Relaxed surfaces of TaNTiAu (R-3m)

Miller indices refer to the conventional cell with roughly a = 3.1 Å, c = 41.5 Å. A slab's termination, or an adsorbate's site, needn't be the most stable one. Unless it was free, the lattice is the bulk crystal's, which may come from another functional.

A (0001) slab (2 Au, 2 N, 2 Ta and 2 Ti atoms), relaxed in r2SCAN:
8
Lattice="3.0597 0 0 -1.5299 2.6498 0 0 0 26.313" pbc="T T F"
Au 0 0 7.467
Ti 1.53 0.883 9.572
N 0 1.767 10.673
Ta 0 0 11.938
Ta 1.53 0.883 14.375
N 0 1.767 15.64
Ti 0 0 16.741
Au 1.53 0.883 18.846
